Relaxed structures from a DFT study of CH2NCH adsorbed on Cu(111)

They can include metastable forms and reference structures, such as a clean host or a free molecule. Learned potentials proposed many of the starting structures, and made any amorphous part.

A slab (C2Cu64H3N), relaxed in rev-vdW-DF2 with the first 32 atoms held:
70
Lattice="10.2041 0 0 -5.102 8.837 0 0 0 22.5" pbc="T T F"
Cu 1.276 0.736 6
Cu 3.826 0.736 6
Cu 6.378 0.736 6
Cu 8.929 0.736 6
Cu 0 2.946 6
Cu 2.551 2.946 6
Cu 5.102 2.946 6
Cu 7.653 2.946 6
Cu -1.276 5.155 6
Cu 1.275 5.155 6
Cu 3.826 5.155 6
Cu 6.378 5.155 6
Cu -2.551 7.364 6
Cu 0 7.364 6
Cu 2.551 7.364 6
Cu 5.102 7.364 6
Cu 0 0 8.083
Cu 2.551 0 8.083
Cu 5.102 0 8.083
Cu 7.653 0 8.083
Cu -1.276 2.209 8.083
Cu 1.275 2.209 8.083
Cu 3.826 2.209 8.083
Cu 6.378 2.209 8.083
Cu -2.551 4.418 8.083
Cu 0 4.418 8.083
Cu 2.551 4.418 8.083
Cu 5.102 4.418 8.083
Cu -3.827 6.628 8.083
Cu -1.276 6.628 8.083
Cu 1.276 6.628 8.083
Cu 3.826 6.628 8.083
Cu 2.517 1.497 10.135
Cu -1.303 3.694 10.146
Cu 1.244 3.7 10.137
Cu 3.788 3.7 10.136
Cu 6.348 3.692 10.145
Cu -2.578 5.907 10.149
Cu -0.024 5.91 10.147
Cu 5.068 5.906 10.143
Cu -3.856 8.123 10.143
Cu -1.299 8.121 10.145
Cu 3.796 8.118 10.143
Cu -0.049 1.485 10.165
Cu 5.094 1.478 10.177
Cu 7.62 1.471 10.188
Cu 2.516 5.928 10.166
Cu 1.26 8.131 10.189
Cu 1.256 0.762 12.201
Cu 3.746 0.761 12.194
Cu -0.032 2.972 12.202
Cu 2.503 2.974 12.208
Cu 5.04 3.004 12.194
Cu 7.625 2.996 12.185
Cu -1.308 5.174 12.215
Cu 1.237 5.171 12.202
Cu 3.795 5.16 12.201
Cu 6.348 5.173 12.213
Cu -2.581 7.381 12.213
Cu -0.057 7.364 12.185
Cu 5.113 7.359 12.183
Cu 8.953 0.743 12.281
Cu 6.236 0.819 12.318
Cu 2.557 7.342 12.284
C 2.982 8.592 13.771
N 6.914 0.432 14.134
H 3.588 8.245 14.628
C 6.528 0.662 15.348
H 5.597 1.202 15.519
H 7.131 0.319 16.198

A slab (C2Cu64H3N), relaxed in rev-vdW-DF2 with the first 32 atoms held:
70
Lattice="10.2041 0 0 -5.102 8.837 0 0 0 22.5" pbc="T T F"
Cu 1.276 0.736 6
Cu 3.826 0.736 6
Cu 6.378 0.736 6
Cu 8.929 0.736 6
Cu 0 2.946 6
Cu 2.551 2.946 6
Cu 5.102 2.946 6
Cu 7.653 2.946 6
Cu -1.276 5.155 6
Cu 1.275 5.155 6
Cu 3.826 5.155 6
Cu 6.378 5.155 6
Cu -2.551 7.364 6
Cu 0 7.364 6
Cu 2.551 7.364 6
Cu 5.102 7.364 6
Cu 0 0 8.083
Cu 2.551 0 8.083
Cu 5.102 0 8.083
Cu 7.653 0 8.083
Cu -1.276 2.209 8.083
Cu 1.275 2.209 8.083
Cu 3.826 2.209 8.083
Cu 6.378 2.209 8.083
Cu -2.551 4.418 8.083
Cu 0 4.418 8.083
Cu 2.551 4.418 8.083
Cu 5.102 4.418 8.083
Cu -3.827 6.628 8.083
Cu -1.276 6.628 8.083
Cu 1.276 6.628 8.083
Cu 3.826 6.628 8.083
Cu -0.028 1.488 10.142
Cu 7.623 1.482 10.145
Cu -1.307 3.706 10.131
Cu 1.25 3.689 10.149
Cu 6.35 3.699 10.125
Cu -2.58 5.913 10.137
Cu -0.028 5.916 10.142
Cu -3.85 8.109 10.139
Cu 1.247 8.108 10.143
Cu 2.542 1.476 10.175
Cu 5.055 1.488 10.178
Cu 3.784 3.701 10.156
Cu 2.553 5.882 10.194
Cu 5.06 5.9 10.171
Cu -1.303 8.142 10.178
Cu 3.797 8.109 10.15
Cu 5.137 3.018 12.143
Cu 1.2 0.718 12.177
Cu 6.367 0.74 12.198
Cu 8.884 0.753 12.216
Cu 2.376 2.948 12.185
Cu -0.091 2.963 12.192
Cu 7.629 2.964 12.192
Cu -1.311 5.18 12.206
Cu 1.21 5.197 12.199
Cu 6.388 5.205 12.196
Cu -2.589 7.378 12.202
Cu -0.025 7.377 12.217
Cu 2.524 7.383 12.213
Cu 5.07 7.402 12.203
Cu 3.818 0.692 12.39
Cu 3.837 5.226 12.42
N 3.491 2.83 13.78
C 4.273 3.92 13.845
C 3.75 1.567 14.327
H 5.038 3.923 14.647
H 2.858 1.065 14.716
H 4.646 1.491 14.961

A slab (C2Cu64H3N), relaxed in rev-vdW-DF2 with the first 32 atoms held:
70
Lattice="10.2041 0 0 -5.102 8.837 0 0 0 22.5" pbc="T T F"
Cu 1.276 0.736 6
Cu 3.826 0.736 6
Cu 6.378 0.736 6
Cu 8.929 0.736 6
Cu 0 2.946 6
Cu 2.551 2.946 6
Cu 5.102 2.946 6
Cu 7.653 2.946 6
Cu -1.276 5.155 6
Cu 1.275 5.155 6
Cu 3.826 5.155 6
Cu 6.378 5.155 6
Cu -2.551 7.364 6
Cu 0 7.364 6
Cu 2.551 7.364 6
Cu 5.102 7.364 6
Cu 0 0 8.083
Cu 2.551 0 8.083
Cu 5.102 0 8.083
Cu 7.653 0 8.083
Cu -1.276 2.209 8.083
Cu 1.275 2.209 8.083
Cu 3.826 2.209 8.083
Cu 6.378 2.209 8.083
Cu -2.551 4.418 8.083
Cu 0 4.418 8.083
Cu 2.551 4.418 8.083
Cu 5.102 4.418 8.083
Cu -3.827 6.628 8.083
Cu -1.276 6.628 8.083
Cu 1.276 6.628 8.083
Cu 3.826 6.628 8.083
Cu 5.061 1.49 10.142
Cu 7.622 1.497 10.139
Cu -1.297 3.704 10.142
Cu 3.791 3.695 10.144
Cu 6.35 3.702 10.135
Cu -2.575 5.916 10.141
Cu 2.517 5.904 10.146
Cu 5.078 5.911 10.141
Cu -3.863 8.122 10.15
Cu 1.241 8.117 10.146
Cu 3.791 8.115 10.145
Cu -0.028 1.483 10.151
Cu 2.497 1.479 10.204
Cu 1.264 3.687 10.171
Cu -0.028 5.913 10.151
Cu -1.306 8.148 10.175
Cu 6.349 0.756 12.197
Cu 8.843 0.751 12.195
Cu -0.041 2.971 12.187
Cu 5.117 3.002 12.167
Cu 7.627 2.975 12.204
Cu -1.306 5.181 12.212
Cu 1.24 5.169 12.213
Cu 3.793 5.185 12.196
Cu 6.353 5.185 12.204
Cu 5.033 7.35 12.199
Cu -2.588 7.378 12.187
Cu -0.041 7.395 12.216
Cu 2.498 7.376 12.212
Cu 1.122 0.69 12.285
Cu 3.814 0.8 12.297
Cu 2.571 2.971 12.286
C 3.301 1.858 14.036
C 1.182 0.698 14.381
H 4.099 2.332 14.627
N 2.322 1.398 14.695
H -3.866 8.49 14.721
H 0.273 1.179 14.764

A slab (C2Cu64H3N), relaxed in rev-vdW-DF2 with the first 32 atoms held:
70
Lattice="10.2041 0 0 -5.102 8.837 0 0 0 22.5" pbc="T T F"
Cu 1.276 0.736 6
Cu 3.826 0.736 6
Cu 6.378 0.736 6
Cu 8.929 0.736 6
Cu 0 2.946 6
Cu 2.551 2.946 6
Cu 5.102 2.946 6
Cu 7.653 2.946 6
Cu -1.276 5.155 6
Cu 1.275 5.155 6
Cu 3.826 5.155 6
Cu 6.378 5.155 6
Cu -2.551 7.364 6
Cu 0 7.364 6
Cu 2.551 7.364 6
Cu 5.102 7.364 6
Cu 0 0 8.083
Cu 2.551 0 8.083
Cu 5.102 0 8.083
Cu 7.653 0 8.083
Cu -1.276 2.209 8.083
Cu 1.275 2.209 8.083
Cu 3.826 2.209 8.083
Cu 6.378 2.209 8.083
Cu -2.551 4.418 8.083
Cu 0 4.418 8.083
Cu 2.551 4.418 8.083
Cu 5.102 4.418 8.083
Cu -3.827 6.628 8.083
Cu -1.276 6.628 8.083
Cu 1.276 6.628 8.083
Cu 3.826 6.628 8.083
Cu -0.028 1.489 10.145
Cu 2.522 1.489 10.146
Cu 1.244 3.707 10.139
Cu 3.809 3.698 10.145
Cu -0.044 5.913 10.142
Cu 2.513 5.913 10.133
Cu 5.079 5.897 10.145
Cu -3.855 8.117 10.146
Cu -1.312 8.121 10.145
Cu 1.235 8.128 10.142
Cu 3.789 8.115 10.138
Cu 5.069 1.518 10.176
Cu 7.626 1.498 10.151
Cu -1.312 3.693 10.152
Cu 6.369 3.687 10.207
Cu -2.607 5.897 10.176
Cu 1.255 0.748 12.212
Cu 8.919 0.719 12.192
Cu 3.793 0.766 12.213
Cu 6.337 0.755 12.19
Cu 0.01 2.962 12.193
Cu 2.507 2.966 12.193
Cu -1.313 5.18 12.191
Cu 1.221 5.186 12.204
Cu 3.732 5.209 12.167
Cu -2.594 7.377 12.212
Cu -0.047 7.391 12.211
Cu 2.497 7.395 12.204
Cu 5.062 7.391 12.193
Cu 7.743 2.893 12.3
Cu 5.038 3.015 12.299
Cu 6.286 5.174 12.298
C 5.588 4.133 14.039
C 7.676 2.919 14.399
H 4.786 4.599 14.633
N 6.523 3.598 14.706
H 7.653 1.879 14.754
H -1.629 3.432 14.768

A slab (C2Cu64H3N), relaxed in rev-vdW-DF2 with the first 32 atoms held:
70
Lattice="10.2041 0 0 -5.102 8.837 0 0 0 22.5" pbc="T T F"
Cu 1.276 0.736 6
Cu 3.826 0.736 6
Cu 6.378 0.736 6
Cu 8.929 0.736 6
Cu 0 2.946 6
Cu 2.551 2.946 6
Cu 5.102 2.946 6
Cu 7.653 2.946 6
Cu -1.276 5.155 6
Cu 1.275 5.155 6
Cu 3.826 5.155 6
Cu 6.378 5.155 6
Cu -2.551 7.364 6
Cu 0 7.364 6
Cu 2.551 7.364 6
Cu 5.102 7.364 6
Cu 0 0 8.083
Cu 2.551 0 8.083
Cu 5.102 0 8.083
Cu 7.653 0 8.083
Cu -1.276 2.209 8.083
Cu 1.275 2.209 8.083
Cu 3.826 2.209 8.083
Cu 6.378 2.209 8.083
Cu -2.551 4.418 8.083
Cu 0 4.418 8.083
Cu 2.551 4.418 8.083
Cu 5.102 4.418 8.083
Cu -3.827 6.628 8.083
Cu -1.276 6.628 8.083
Cu 1.276 6.628 8.083
Cu 3.826 6.628 8.083
Cu -0.037 1.485 10.146
Cu 2.522 1.486 10.14
Cu 7.618 1.494 10.148
Cu -1.316 3.701 10.14
Cu 1.238 3.702 10.139
Cu 3.793 3.699 10.138
Cu -2.586 5.91 10.139
Cu -0.03 5.917 10.14
Cu -3.858 8.111 10.141
Cu -1.301 8.115 10.138
Cu 1.249 8.123 10.148
Cu 3.795 8.114 10.148
Cu 5.069 1.509 10.168
Cu 6.33 3.718 10.195
Cu 2.536 5.898 10.17
Cu 5.072 5.889 10.191
Cu 1.222 0.748 12.207
Cu 3.779 0.742 12.199
Cu 6.336 0.765 12.213
Cu 8.88 0.751 12.213
Cu 2.452 2.931 12.165
Cu -0.055 2.96 12.209
Cu 7.617 2.961 12.194
Cu -1.276 5.181 12.189
Cu 1.22 5.177 12.205
Cu -2.564 7.419 12.192
Cu -0.026 7.393 12.209
Cu 2.516 7.375 12.213
Cu 5.06 7.393 12.194
Cu 5 2.959 12.279
Cu 3.755 5.127 12.284
Cu 6.451 5.247 12.296
C 4.309 3.959 14.025
C 6.331 5.273 14.384
H 3.519 3.464 14.61
N 5.211 4.541 14.697
H 6.253 6.317 14.722
H 7.251 4.814 14.775
